Relaxed surfaces of AgPdMg3P3O12 (Imma)

Miller indices refer to the conventional cell with roughly a = 10.4 Å, b = 13.3 Å, c = 6.5 Å. A slab's termination, or an adsorbate's site, needn't be the most stable one. Unless it was free, the lattice is the bulk crystal's, which may come from another functional.

A (010) slab (4 Ag, 12 Mg, 48 O, 12 P and 4 Pd atoms), relaxed in r2SCAN+rVV10 with the first 52 atoms held:
80
Lattice="6.3816 0 0 0 10.4348 0 0 0 30.1745" pbc="T T F"
O 4.766 1.37 11.713
O 4.806 3.847 11.713
O 4.806 6.587 11.713
O 4.766 9.065 11.713
Pd 0 0 11.776
Mg 3.191 0 11.776
O 1.615 1.37 11.839
O 1.575 3.847 11.839
Mg 0 5.217 11.776
Pd 3.191 5.217 11.776
O 1.575 6.587 11.839
O 1.615 9.065 11.839
P 4.786 2.609 12.747
P 4.786 7.826 12.747
O 6.036 2.449 13.537
O 3.536 2.768 13.537
O 3.536 7.666 13.537
O 6.036 7.986 13.537
Mg 1.595 2.609 13.64
Mg 1.595 7.826 13.64
O 3.47 0 13.822
O 6.103 5.217 13.822
P 2.617 0 15.087
Ag 5.728 0 15.087
O 1.648 1.22 15.087
O 1.542 3.998 15.087
P 0.574 5.217 15.087
Ag 3.845 5.217 15.087
O 1.542 6.437 15.087
O 1.648 9.215 15.087
O 3.47 0 16.353
O 6.103 5.217 16.353
Mg 1.595 2.609 16.534
Mg 1.595 7.826 16.534
O 6.036 2.449 16.638
O 3.536 2.768 16.638
O 3.536 7.666 16.638
O 6.036 7.986 16.638
P 4.786 2.609 17.427
P 4.786 7.826 17.427
O 1.615 1.37 18.335
O 1.575 3.847 18.335
O 1.575 6.587 18.335
O 1.615 9.065 18.335
Pd 0 0 18.398
Mg 3.191 0 18.398
Mg 0 5.217 18.398
Pd 3.191 5.217 18.398
O 4.766 1.37 18.461
O 4.806 3.847 18.461
O 4.806 6.587 18.461
O 4.766 9.065 18.461
O 0.633 5.217 7.5
Ag 2.74 5.217 7.843
O 4.811 3.975 8.028
O 4.811 6.46 8.028
P 5.723 5.217 8.265
Mg 4.863 3.13 9.785
O 5.949 5.217 9.824
Mg 4.863 7.305 9.785
O 0.357 2.513 9.995
O 2.912 2.598 10.039
O 2.912 7.836 10.039
O 0.357 7.922 9.995
P 1.613 2.604 10.789
P 1.613 7.831 10.789
P 1.578 2.613 19.385
P 1.578 7.821 19.385
O 0.279 2.619 20.136
O 0.279 7.816 20.136
O 2.834 2.704 20.179
O 2.834 7.73 20.179
O 3.624 0 20.351
Mg 4.709 2.087 20.389
Mg 4.709 8.347 20.389
P 3.849 0 21.909
O 4.761 1.242 22.147
O 4.761 9.192 22.147
Ag 0.45 0 22.331
O 2.558 0 22.675

A (130) slab (6 Ag, 18 Mg, 72 O, 18 P and 6 Pd atoms), relaxed in r2SCAN+rVV10 with the first 49 atoms held:
120
Lattice="6.3816 0 0 3.1908 16.9953 0 0 0 27.4465" pbc="T T F"
Mg 3.191 14.77 11.415
Pd 6.382 14.77 11.415
P 4.786 11.989 11.537
O 6.103 9.168 11.563
O 7.997 13.484 11.891
O 6.036 1.01 11.957
O 1.648 4.993 11.956
O 4.766 13.533 12.006
O 3.536 0.716 12.082
Mg 1.595 0.904 12.115
P 2.617 3.87 12.431
Ag 5.728 3.87 12.431
Mg 1.595 6.836 12.747
O 3.536 7.024 12.781
O 1.648 2.747 12.906
O 6.036 6.73 12.905
O 7.957 11.203 12.856
O 4.806 11.251 12.972
P 7.977 12.746 13.326
O 9.294 15.567 13.299
Pd 3.191 9.965 13.447
Mg 6.382 9.965 13.447
O 3.47 4.363 13.596
P 4.786 7.184 13.569
O 7.957 8.679 13.923
O 1.542 0.188 13.989
O 4.806 8.728 14.039
O 6.727 13.201 13.99
O 2.845 12.907 14.114
Mg 4.786 13.094 14.148
P 3.765 16.06 14.464
Ag 7.036 16.06 14.464
Mg 1.595 2.031 14.78
O 6.036 2.219 14.813
O 3.536 1.925 14.938
O 1.615 6.397 14.889
O 4.733 14.937 14.939
O 4.766 6.446 15.004
O 6.66 10.762 15.331
P 1.595 7.941 15.358
Mg 3.191 5.16 15.48
Pd 6.382 5.16 15.48
P 4.786 2.379 15.602
O 9.294 16.553 15.629
O 1.615 3.874 15.956
O 2.845 8.396 16.023
O 4.839 12.379 16.022
O 4.766 3.923 16.072
O 6.727 8.102 16.147
O 8.136 14.396 7.448
O 3.807 12.802 7.647
Ag 5.857 12.783 8.168
P 2.556 13.382 8.286
O 7.918 12.247 8.644
Mg 8.079 15.871 8.745
O 6.108 16.43 8.714
O 3.545 16.579 8.652
O 4.623 3.694 8.898
O 1.417 3.707 9.12
O 5.873 8.39 9.241
Mg 3.011 2.512 9.364
Pd 6.332 2.493 9.449
P 4.816 16.733 9.413
O 3.223 5.729 9.598
O 2.898 14.135 9.592
O 4.656 1.27 9.869
P 4.339 4.818 9.907
Ag 3.821 8.876 9.857
O 1.616 1.254 9.953
Mg 1.227 5.469 10.02
O 8.059 9.572 10.015
P 6.877 8.608 10.372
O 5.581 5.328 10.54
Mg 7.979 11.491 10.476
O 7.615 7.299 10.763
O 3.533 11.587 10.846
O 6.047 11.812 10.763
O 4.799 15.979 10.843
O 7.983 16.004 10.869
O 3.548 3.568 11.171
P 4.775 0.561 11.262
Ag 2.602 11.103 15.995
Mg 4.767 8.131 16.327
P 5.728 11.182 16.429
Mg 4.588 14.32 16.844
O 4.8 10.087 16.915
O 1.435 1.653 16.978
O 4.824 1.665 17.024
O 6.523 14.387 17.038
O 2.663 14.082 17.125
Mg 6.292 0.374 17.335
O 3.396 5.826 17.321
P 1.529 3.185 17.427
Pd 3.111 0.441 17.515
O 6.642 11.575 17.731
P 7.804 14.617 17.761
O 6.644 3.592 18.131
Mg 4.652 4.048 18.087
O 7.953 16.171 18.12
O 2.8 3.328 18.206
O 2.328 10.025 18.234
O 4.565 16.224 18.2
O 4.42 7.86 18.32
P 3.691 6.536 18.657
P 7.426 10.467 18.846
Mg 4.307 9.754 18.87
Ag 6.823 6.349 19.233
O 6.359 9.51 19.224
O 4.76 5.594 19.325
O 7.65 14.034 19.253
O 4.588 14.071 19.385
O 2.489 6.78 19.53
Mg 5.994 12.648 19.551
Pd 2.953 12.753 19.649
P 4.576 15.628 19.665
O 4.428 11.499 19.802
O 7.678 11.526 19.962
Mg 7.77 15.861 20.123
O 3.306 16.028 20.395
O 5.855 16.012 20.388

A (011) slab (4 Ag, 12 Mg, 48 O, 12 P and 4 Pd atoms), relaxed in r2SCAN+rVV10 with the first 34 atoms held:
80
Lattice="9.014 0 0 -2.9743 8.5092 0 0 0 26.8038" pbc="T T F"
Mg -0.424 3.5 11.155
Mg 2.596 7.755 11.155
P 5.655 2.384 11.447
O 2.588 1.166 11.603
O 5.793 5.681 11.603
O 4.424 3.258 11.666
O 1.623 3.566 11.919
O 3.209 5.8 11.919
O 0.175 1.556 11.955
O 4.629 7.831 11.955
P 1.659 2.022 12.386
P 4.679 6.276 12.386
Ag -0.774 6.947 12.554
O 6.283 1.938 12.765
O -0.943 4.064 12.949
O 1.892 8.058 12.949
Mg 7.885 0.802 13.402
Pd 1.89 5.056 13.402
O 1.888 2.055 13.855
O 4.723 6.049 13.855
O -2.502 8.174 14.039
Ag 4.554 3.166 14.25
P -0.898 3.836 14.418
P 2.122 8.091 14.418
O 6.58 0.048 14.848
O 8.166 2.282 14.848
O 0.572 4.312 14.884
O 2.158 6.547 14.884
O -0.643 6.855 15.137
O 4.167 0.437 15.201
O 7.002 4.432 15.201
P -1.875 7.729 15.357
Mg 1.185 2.358 15.648
Mg 4.205 6.612 15.648
O 1.172 1.308 7.232
O 5.192 6.971 7.232
Mg -1.894 7.743 7.742
O -0.306 6.615 8.194
P 1.328 1.872 8.629
P 4.711 6.637 8.629
Ag 7.311 1.209 8.961
O 2.687 2.518 9.014
O 4.55 5.142 9.014
O 0.135 2.623 9.218
O 3.609 7.516 9.218
O 1.611 5.254 9.311
O 1.487 0.46 9.411
O 6.096 6.953 9.411
P 0.389 6.122 9.464
Mg 3.425 0.792 9.959
Mg 6.422 5.014 9.959
Mg 3.05 4.233 10.215
O -0.663 5.328 10.33
O 0.791 7.377 10.33
O 5.288 1.144 10.557
O 6.704 3.139 10.557
Pd -2.85 8.421 10.737
Mg 0.745 5.869 16.149
O 1.498 0.447 16.253
Pd 6.707 1.638 16.339
O 3.027 2.735 16.327
O 4.457 4.749 16.327
O 6.112 6.947 16.253
Mg 3.42 0.915 16.893
Mg 6.305 4.979 16.893
O 2.115 4.897 17.144
P 3.355 4.017 17.212
O 0.335 2.622 17.524
O -0.653 5.097 17.491
O 3.675 7.327 17.524
O 1.013 7.444 17.491
Ag 8.592 0.299 17.85
O 5.356 0.905 17.768
O 6.953 3.154 17.768
P -0.606 3.62 18.172
P 2.422 7.887 18.172
O 3.897 3.632 18.531
Pd 0.477 6.06 18.868
O -0.307 4.038 19.595
O 2.126 7.467 19.595

A (120) slab (8 Ag, 24 Mg, 96 O, 24 P and 8 Pd atoms), relaxed in r2SCAN+rVV10 with the first 76 atoms held:
160
Lattice="6.3816 0 0 0 24.7172 0 0 0 24.9234" pbc="T T F"
O 4.806 0.266 10.277
O 1.575 12.625 10.277
O 1.575 0.333 10.383
O 1.648 6.352 10.41
O 4.806 12.692 10.383
O 4.733 18.711 10.41
P 4.786 1.866 10.486
P 1.595 14.225 10.486
Mg 1.595 8.3 10.888
O 3.536 8.491 10.89
Mg 4.786 20.659 10.888
O 2.845 20.849 10.89
O 6.036 2.424 11.067
P 2.617 5.322 11.064
Ag 5.728 5.322 11.064
O 6.036 8.221 11.061
Mg 0 11.502 11.064
Pd 3.191 11.502 11.064
O 0.346 14.782 11.067
Ag 0.654 17.681 11.064
P 3.765 17.681 11.064
O 0.346 20.58 11.061
Mg 0 23.86 11.064
Pd 3.191 23.86 11.064
O 3.536 2.154 11.238
Mg 1.595 2.344 11.24
O 2.845 14.513 11.238
Mg 4.786 14.703 11.24
P 4.786 8.779 11.642
P 1.595 21.137 11.642
O 1.648 4.292 11.717
O 1.575 10.311 11.745
O 4.733 16.651 11.717
O 4.806 22.67 11.745
O 4.806 10.378 11.851
O 1.575 22.737 11.851
O 3.47 6 12.132
O 2.912 18.359 12.132
O 6.103 0.239 12.791
O 0.279 12.598 12.791
O 1.615 8.219 13.072
O 4.766 20.578 13.072
O 1.542 1.947 13.206
O 4.766 8.287 13.178
O 4.839 14.305 13.206
O 1.615 20.645 13.178
P 1.595 9.819 13.282
P 4.786 22.178 13.282
Mg 1.595 3.895 13.683
O 6.036 4.085 13.685
Mg 4.786 16.253 13.683
O 0.346 16.444 13.685
P 0.574 0.917 13.859
Ag 3.845 0.917 13.859
O 3.536 3.816 13.857
Pd 0 7.096 13.859
Mg 3.191 7.096 13.859
O 2.845 10.377 13.862
Ag 2.537 13.276 13.859
P 5.807 13.276 13.859
O 2.845 16.174 13.857
Pd 0 19.455 13.859
Mg 3.191 19.455 13.859
O 3.536 22.735 13.862
O 0.346 10.107 14.033
Mg 4.786 10.298 14.036
O 6.036 22.466 14.033
Mg 1.595 22.656 14.036
P 4.786 4.373 14.437
P 1.595 16.732 14.437
O 1.615 5.906 14.54
O 4.839 12.246 14.513
O 4.766 18.265 14.54
O 1.542 24.604 14.513
O 4.766 5.973 14.647
O 1.615 18.332 14.647
O 5.825 9.221 7.327
O 0.556 21.579 7.327
O 1.678 10.5 7.538
O 4.704 22.858 7.538
O 4.62 4.566 7.603
O 1.762 16.924 7.603
Ag 3.754 9.697 7.652
Ag 2.628 22.055 7.652
O 1.408 4.624 7.807
O 4.973 16.983 7.807
O 3.231 6.686 7.947
O 3.15 19.045 7.947
O 0.307 0.49 8.089
O 6.075 12.848 8.089
O 2.845 0.369 8.152
O 3.537 12.728 8.152
Mg 2.994 3.502 8.28
P 0.557 9.65 8.257
Mg 1.576 12.31 8.255
Mg 3.388 15.861 8.28
P 5.824 22.008 8.257
Mg 4.805 24.668 8.255
Pd 6.315 3.488 8.351
P 4.349 5.846 8.408
Mg 1.237 6.5 8.424
Pd 0.067 15.847 8.351
P 2.033 18.205 8.408
Mg 5.145 18.858 8.424
P 1.569 0.789 8.822
O 1.312 8.43 8.844
P 4.812 13.148 8.822
O 5.07 20.789 8.844
O 4.648 2.33 8.98
O 5.589 6.452 8.951
O 1.733 14.688 8.98
O 0.792 18.81 8.951
O 1.582 2.371 9.069
O 4.799 14.729 9.069
O 0.06 10.525 9.408
O 6.322 22.884 9.408
O 3.547 4.816 9.869
O 2.835 17.175 9.869
O 6.025 1.423 15.055
O 0.356 13.782 15.055
O 3.251 8.073 15.516
O 3.131 20.431 15.516
O 1.608 3.868 15.855
O 4.924 3.909 15.943
O 4.773 16.227 15.855
O 1.457 16.268 15.943
O 2.399 12.146 15.973
O 3.983 24.505 15.973
P 1.621 5.45 16.101
O 4.503 10.168 16.08
P 4.76 17.809 16.101
O 1.879 22.526 16.08
P 5.223 0.393 16.515
Mg 4.428 12.098 16.499
P 1.158 12.752 16.515
Mg 1.954 24.457 16.499
Mg 0.197 2.737 16.643
Pd 3.257 2.751 16.572
Pd 3.124 15.11 16.572
Mg 6.184 15.096 16.643
Mg 4.767 6.288 16.668
P 3.748 8.948 16.666
Mg 1.615 18.647 16.668
P 2.633 21.307 16.666
O 2.884 5.749 16.834
O 0.346 5.87 16.771
O 3.498 18.108 16.834
O 6.036 18.229 16.771
O 0.04 11.912 16.977
O 6.341 24.27 16.977
O 1.782 1.615 17.117
O 4.599 13.973 17.117
O 4.953 1.674 17.321
Ag 0.563 8.901 17.271
O 1.429 14.032 17.321
Ag 5.818 21.26 17.271
O 4.869 8.098 17.386
O 1.513 20.457 17.386
O 2.634 9.377 17.597
O 3.747 21.736 17.597

A (010) slab (4 Ag, 12 Mg, 48 O, 12 P and 4 Pd atoms), relaxed in r2SCAN+rVV10 with the first 56 atoms held:
80
Lattice="6.3816 0 0 0 10.4348 0 0 0 30.1745" pbc="T T F"
P 1.595 2.609 10.805
P 1.595 7.826 10.805
O 4.766 1.37 11.713
O 4.806 3.847 11.713
O 4.806 6.587 11.713
O 4.766 9.065 11.713
Pd 0 0 11.776
Mg 3.191 0 11.776
O 1.615 1.37 11.839
O 1.575 3.847 11.839
Mg 0 5.217 11.776
Pd 3.191 5.217 11.776
O 1.575 6.587 11.839
O 1.615 9.065 11.839
P 4.786 2.609 12.747
P 4.786 7.826 12.747
O 6.036 2.449 13.537
O 3.536 2.768 13.537
O 3.536 7.666 13.537
O 6.036 7.986 13.537
Mg 1.595 2.609 13.64
Mg 1.595 7.826 13.64
O 3.47 0 13.822
O 6.103 5.217 13.822
P 2.617 0 15.087
Ag 5.728 0 15.087
O 1.648 1.22 15.087
O 1.542 3.998 15.087
P 0.574 5.217 15.087
Ag 3.845 5.217 15.087
O 1.542 6.437 15.087
O 1.648 9.215 15.087
O 3.47 0 16.353
O 6.103 5.217 16.353
Mg 1.595 2.609 16.534
Mg 1.595 7.826 16.534
O 6.036 2.449 16.638
O 3.536 2.768 16.638
O 3.536 7.666 16.638
O 6.036 7.986 16.638
P 4.786 2.609 17.427
P 4.786 7.826 17.427
O 1.615 1.37 18.335
O 1.575 3.847 18.335
O 1.575 6.587 18.335
O 1.615 9.065 18.335
Pd 0 0 18.398
Mg 3.191 0 18.398
Mg 0 5.217 18.398
Pd 3.191 5.217 18.398
O 4.766 1.37 18.461
O 4.806 3.847 18.461
O 4.806 6.587 18.461
O 4.766 9.065 18.461
P 1.595 2.609 19.369
P 1.595 7.826 19.369
O 0.622 5.217 7.499
Ag 2.73 5.217 7.848
O 4.801 3.976 8.034
O 4.801 6.459 8.034
P 5.715 5.217 8.271
Mg 4.844 3.124 9.789
O 5.949 5.217 9.826
Mg 4.844 7.311 9.789
O 0.337 2.515 10.015
O 2.891 2.603 10.044
O 2.891 7.831 10.044
O 0.337 7.92 10.015
O 0.3 2.614 20.131
O 0.3 7.821 20.131
O 2.854 2.702 20.16
O 2.854 7.732 20.16
O 3.624 0 20.348
Mg 4.728 2.093 20.386
Mg 4.728 8.341 20.386
P 3.857 0 21.903
O 4.771 1.242 22.14
O 4.771 9.193 22.14
Ag 0.46 0 22.327
O 2.569 0 22.676

A (010) slab (4 Ag, 12 Mg, 48 O, 12 P and 4 Pd atoms), relaxed in r2SCAN+rVV10 with the first 44 atoms held:
80
Lattice="6.3816 0 0 0 10.4348 0 0 0 30.1745" pbc="T T F"
O 0.622 5.217 6.249
Ag 2.73 5.217 6.598
O 4.801 3.976 6.784
O 4.801 6.459 6.784
P 5.715 5.217 7.021
Mg 4.844 3.124 8.539
Mg 4.844 7.311 8.539
O 5.949 5.217 8.576
O 0.337 2.515 8.765
O 2.891 2.603 8.794
O 2.891 7.831 8.794
O 0.337 7.92 8.765
P 1.595 2.609 9.555
P 1.595 7.826 9.555
Pd 0 0 10.526
Mg 3.191 0 10.526
O 4.766 1.37 10.463
O 4.806 3.847 10.463
Mg 0 5.217 10.526
Pd 3.191 5.217 10.526
O 4.806 6.587 10.463
O 4.766 9.065 10.463
O 1.615 1.37 10.589
O 1.575 3.847 10.589
O 1.575 6.587 10.589
O 1.615 9.065 10.589
P 4.786 2.609 11.497
P 4.786 7.826 11.497
O 6.036 2.449 12.287
O 3.536 2.768 12.287
O 3.536 7.666 12.287
O 6.036 7.986 12.287
Mg 1.595 2.609 12.39
Mg 1.595 7.826 12.39
O 3.47 0 12.572
O 6.103 5.217 12.572
P 2.617 0 13.837
Ag 5.728 0 13.837
O 1.648 1.22 13.837
O 1.542 3.998 13.837
P 0.574 5.217 13.837
Ag 3.845 5.217 13.837
O 1.542 6.437 13.837
O 1.648 9.215 13.837
O 3.449 0 15.118
O 6.072 5.217 15.07
Mg 1.609 2.602 15.316
Mg 1.609 7.833 15.316
O 6.053 2.51 15.415
O 3.538 2.779 15.424
O 3.538 7.655 15.424
O 6.053 7.925 15.415
P 4.8 2.654 16.209
P 4.8 7.781 16.209
Mg 6.361 5.217 16.98
Mg 3.211 0 17.164
Pd 6.374 0 17.184
O 1.58 1.381 17.235
O 4.787 1.391 17.193
O 1.567 3.882 17.203
O 4.816 3.89 17.222
Pd 3.206 5.217 17.193
O 4.816 6.544 17.222
O 1.567 6.553 17.203
O 4.787 9.044 17.193
O 1.58 9.054 17.235
P 1.56 2.644 18.246
P 1.56 7.79 18.246
O 0.263 2.646 18.998
O 2.838 2.719 19.012
O 2.838 7.716 19.012
O 0.263 7.789 18.998
O 3.706 0 19.112
Mg 4.71 2.079 19.18
Mg 4.71 8.356 19.18
P 3.857 0 20.686
O 4.752 1.244 20.954
O 4.752 9.191 20.954
Ag 0.428 0 21.104
O 2.534 0 21.394

A (010) slab with CO added as an adsorbate (4 Ag, 1 C, 12 Mg, 49 O, 12 P and 4 Pd atoms), relaxed in r2SCAN+rVV10 with the first 44 atoms held:
82
Lattice="6.3816 0 0 0 10.4348 0 0 0 30.1745" pbc="T T F"
O 0.622 5.217 6.249
Ag 2.73 5.217 6.598
O 4.801 3.976 6.784
O 4.801 6.459 6.784
P 5.715 5.217 7.021
Mg 4.844 3.124 8.539
Mg 4.844 7.311 8.539
O 5.949 5.217 8.576
O 0.337 2.515 8.765
O 2.891 2.603 8.794
O 2.891 7.831 8.794
O 0.337 7.92 8.765
P 1.595 2.609 9.555
P 1.595 7.826 9.555
Pd 0 0 10.526
Mg 3.191 0 10.526
O 4.766 1.37 10.463
O 4.806 3.847 10.463
Mg 0 5.217 10.526
Pd 3.191 5.217 10.526
O 4.806 6.587 10.463
O 4.766 9.065 10.463
O 1.615 1.37 10.589
O 1.575 3.847 10.589
O 1.575 6.587 10.589
O 1.615 9.065 10.589
P 4.786 2.609 11.497
P 4.786 7.826 11.497
O 6.036 2.449 12.287
O 3.536 2.768 12.287
O 3.536 7.666 12.287
O 6.036 7.986 12.287
Mg 1.595 2.609 12.39
Mg 1.595 7.826 12.39
O 3.47 0 12.572
O 6.103 5.217 12.572
P 2.617 0 13.837
Ag 5.728 0 13.837
O 1.648 1.22 13.837
O 1.542 3.998 13.837
P 0.574 5.217 13.837
Ag 3.845 5.217 13.837
O 1.542 6.437 13.837
O 1.648 9.215 13.837
O 3.443 0.001 15.123
O 6.061 5.21 15.061
Mg 1.603 2.599 15.308
Mg 1.605 7.84 15.319
O 6.045 2.483 15.426
O 3.533 7.672 15.426
O 6.048 7.934 15.4
O 3.534 2.74 15.466
P 4.802 2.625 16.238
P 4.8 7.792 16.203
Mg 6.362 5.223 16.961
O 1.58 3.891 17.127
Mg 3.205 0.02 17.191
Pd 6.365 0.003 17.226
O 1.552 1.387 17.245
O 4.823 3.888 17.231
Pd 3.208 5.225 17.154
O 4.816 6.545 17.204
O 1.558 6.553 17.17
O 4.793 9.05 17.193
O 4.805 1.398 17.266
O 1.563 9.047 17.257
P 1.57 2.684 18.205
P 1.542 7.766 18.247
O 0.305 2.773 18.989
O 2.849 2.753 18.954
O 2.815 7.639 19.02
O 0.236 7.74 18.988
O 3.576 10.285 19.118
Mg 4.762 2.469 19.236
Mg 4.661 8.4 19.184
C 4.696 4.655 20.339
P 3.88 0.074 20.639
O 4.64 1.387 20.808
O 4.641 5.676 20.801
O 4.911 9.333 20.908
Ag 0.603 9.977 21.096
O 2.63 10.381 21.473

A (010) slab with CO added as an adsorbate (4 Ag, 1 C, 12 Mg, 49 O, 12 P and 4 Pd atoms), relaxed in r2SCAN+rVV10 with the first 44 atoms held:
82
Lattice="6.3816 0 0 0 10.4348 0 0 0 30.1745" pbc="T T F"
O 0.622 5.217 6.249
Ag 2.73 5.217 6.598
O 4.801 3.976 6.784
O 4.801 6.459 6.784
P 5.715 5.217 7.021
Mg 4.844 3.124 8.539
Mg 4.844 7.311 8.539
O 5.949 5.217 8.576
O 0.337 2.515 8.765
O 2.891 2.603 8.794
O 2.891 7.831 8.794
O 0.337 7.92 8.765
P 1.595 2.609 9.555
P 1.595 7.826 9.555
Pd 0 0 10.526
Mg 3.191 0 10.526
O 4.766 1.37 10.463
O 4.806 3.847 10.463
Mg 0 5.217 10.526
Pd 3.191 5.217 10.526
O 4.806 6.587 10.463
O 4.766 9.065 10.463
O 1.615 1.37 10.589
O 1.575 3.847 10.589
O 1.575 6.587 10.589
O 1.615 9.065 10.589
P 4.786 2.609 11.497
P 4.786 7.826 11.497
O 6.036 2.449 12.287
O 3.536 2.768 12.287
O 3.536 7.666 12.287
O 6.036 7.986 12.287
Mg 1.595 2.609 12.39
Mg 1.595 7.826 12.39
O 3.47 0 12.572
O 6.103 5.217 12.572
P 2.617 0 13.837
Ag 5.728 0 13.837
O 1.648 1.22 13.837
O 1.542 3.998 13.837
P 0.574 5.217 13.837
Ag 3.845 5.217 13.837
O 1.542 6.437 13.837
O 1.648 9.215 13.837
O 3.452 0 15.114
O 6.073 5.217 15.069
Mg 1.602 2.602 15.32
Mg 1.601 7.833 15.32
O 6.046 2.52 15.403
O 3.53 2.777 15.429
O 3.529 7.656 15.429
O 6.045 7.915 15.401
P 4.797 2.658 16.208
P 4.796 7.776 16.207
Mg 6.355 5.216 16.983
Mg 3.22 0 17.159
Pd 6.369 0 17.16
O 1.568 1.369 17.226
O 4.798 1.39 17.183
O 1.553 3.876 17.219
O 4.811 3.896 17.216
Pd 3.197 5.217 17.201
O 4.811 6.538 17.215
O 1.551 6.558 17.219
O 4.797 9.043 17.182
O 1.567 9.064 17.225
P 1.552 2.627 18.252
P 1.549 7.807 18.251
O 0.259 2.616 19.011
O 2.843 2.687 18.994
O 2.84 7.745 18.995
O 0.257 7.82 19.012
O 3.828 10.433 19.095
Mg 4.714 2.009 19.226
Mg 4.709 8.424 19.224
P 3.777 0 20.689
O 2.334 0.017 21.13
O 4.569 1.268 21.05
O 4.548 9.155 21.053
Ag 0.619 10.409 22.205
C 5.498 10.379 23.484
O 4.587 10.373 24.149

A (010) slab with CO added as an adsorbate (4 Ag, 1 C, 12 Mg, 49 O, 12 P and 4 Pd atoms), relaxed in r2SCAN+rVV10 with the first 44 atoms held:
82
Lattice="6.3816 0 0 0 10.4348 0 0 0 30.1745" pbc="T T F"
O 0.622 5.217 6.249
Ag 2.73 5.217 6.598
O 4.801 3.976 6.784
O 4.801 6.459 6.784
P 5.715 5.217 7.021
Mg 4.844 3.124 8.539
Mg 4.844 7.311 8.539
O 5.949 5.217 8.576
O 0.337 2.515 8.765
O 2.891 2.603 8.794
O 2.891 7.831 8.794
O 0.337 7.92 8.765
P 1.595 2.609 9.555
P 1.595 7.826 9.555
Pd 0 0 10.526
Mg 3.191 0 10.526
O 4.766 1.37 10.463
O 4.806 3.847 10.463
Mg 0 5.217 10.526
Pd 3.191 5.217 10.526
O 4.806 6.587 10.463
O 4.766 9.065 10.463
O 1.615 1.37 10.589
O 1.575 3.847 10.589
O 1.575 6.587 10.589
O 1.615 9.065 10.589
P 4.786 2.609 11.497
P 4.786 7.826 11.497
O 6.036 2.449 12.287
O 3.536 2.768 12.287
O 3.536 7.666 12.287
O 6.036 7.986 12.287
Mg 1.595 2.609 12.39
Mg 1.595 7.826 12.39
O 3.47 0 12.572
O 6.103 5.217 12.572
P 2.617 0 13.837
Ag 5.728 0 13.837
O 1.648 1.22 13.837
O 1.542 3.998 13.837
P 0.574 5.217 13.837
Ag 3.845 5.217 13.837
O 1.542 6.437 13.837
O 1.648 9.215 13.837
O 6.073 5.218 15.07
O 3.447 10.433 15.119
Mg 1.61 2.602 15.315
Mg 1.605 7.835 15.312
O 6.054 2.512 15.419
O 3.539 2.768 15.43
O 3.533 7.652 15.424
O 6.049 7.924 15.403
P 4.801 2.654 16.214
P 4.798 7.781 16.201
Mg 6.36 5.214 16.981
Mg 3.214 0.011 17.175
Pd 6.371 0.005 17.176
O 1.574 1.377 17.235
O 4.797 1.393 17.204
O 1.576 3.884 17.193
O 4.814 3.898 17.217
Pd 3.205 5.222 17.19
O 1.552 6.559 17.21
O 4.816 6.55 17.22
O 1.571 9.061 17.233
O 4.789 9.051 17.176
P 1.567 2.648 18.243
P 1.547 7.799 18.244
O 0.27 2.67 18.989
O 2.854 2.705 18.991
O 2.822 7.723 19.016
O 0.251 7.812 19.007
O 3.752 10.397 19.126
Mg 4.734 2.075 19.215
Mg 4.682 8.405 19.166
P 3.883 0.015 20.715
O 4.722 1.266 20.978
O 4.761 9.174 20.984
Ag 0.549 9.645 21.357
O 2.547 10.422 21.397
O 1.837 6.823 21.976
C 1.179 7.688 22.289

A (010) slab (4 Ag, 12 Mg, 48 O, 12 P and 4 Pd atoms), relaxed in r2SCAN+rVV10 with the first 44 atoms held:
80
Lattice="6.3816 0 0 0 10.4348 0 0 0 30.1745" pbc="T T F"
O 0.622 5.217 6.249
Ag 2.73 5.217 6.598
O 4.801 3.976 6.784
O 4.801 6.459 6.784
P 5.715 5.217 7.021
Mg 4.844 3.124 8.539
Mg 4.844 7.311 8.539
O 5.949 5.217 8.576
O 0.337 2.515 8.765
O 2.891 2.603 8.794
O 2.891 7.831 8.794
O 0.337 7.92 8.765
P 1.595 2.609 9.555
P 1.595 7.826 9.555
Pd 0 0 10.526
Mg 3.191 0 10.526
O 4.766 1.37 10.463
O 4.806 3.847 10.463
Mg 0 5.217 10.526
Pd 3.191 5.217 10.526
O 4.806 6.587 10.463
O 4.766 9.065 10.463
O 1.615 1.37 10.589
O 1.575 3.847 10.589
O 1.575 6.587 10.589
O 1.615 9.065 10.589
P 4.786 2.609 11.497
P 4.786 7.826 11.497
O 6.036 2.449 12.287
O 3.536 2.768 12.287
O 3.536 7.666 12.287
O 6.036 7.986 12.287
Mg 1.595 2.609 12.39
Mg 1.595 7.826 12.39
O 3.47 0 12.572
O 6.103 5.217 12.572
P 2.617 0 13.837
Ag 5.728 0 13.837
O 1.648 1.22 13.837
O 1.542 3.998 13.837
P 0.574 5.217 13.837
Ag 3.845 5.217 13.837
O 1.542 6.437 13.837
O 1.648 9.215 13.837
O 6.071 5.216 15.069
O 3.446 10.433 15.12
Mg 1.602 2.602 15.315
Mg 1.607 7.835 15.315
O 6.044 2.5 15.408
O 3.53 2.761 15.438
O 3.535 7.663 15.422
O 6.052 7.927 15.405
P 4.798 2.647 16.213
P 4.8 7.783 16.202
Mg 6.358 5.219 16.98
Mg 3.211 0.009 17.179
Pd 6.371 0 17.184
O 1.564 1.374 17.235
O 4.796 1.388 17.206
O 1.56 3.88 17.185
O 4.816 3.891 17.215
Pd 3.204 5.216 17.182
O 4.815 6.547 17.214
O 1.565 6.556 17.197
O 1.572 9.059 17.239
O 4.793 9.05 17.184
P 1.551 2.649 18.238
P 1.557 7.788 18.245
O 0.258 2.664 18.991
O 2.837 2.718 18.986
O 2.835 7.716 19.011
O 0.256 7.777 18.994
O 3.727 10.403 19.131
Mg 4.712 2.099 19.213
Mg 4.701 8.394 19.173
P 3.891 0.019 20.713
O 4.877 9.244 20.946
O 4.634 1.324 20.984
Ag 0.559 9.89 21.137
O 2.588 10.269 21.434
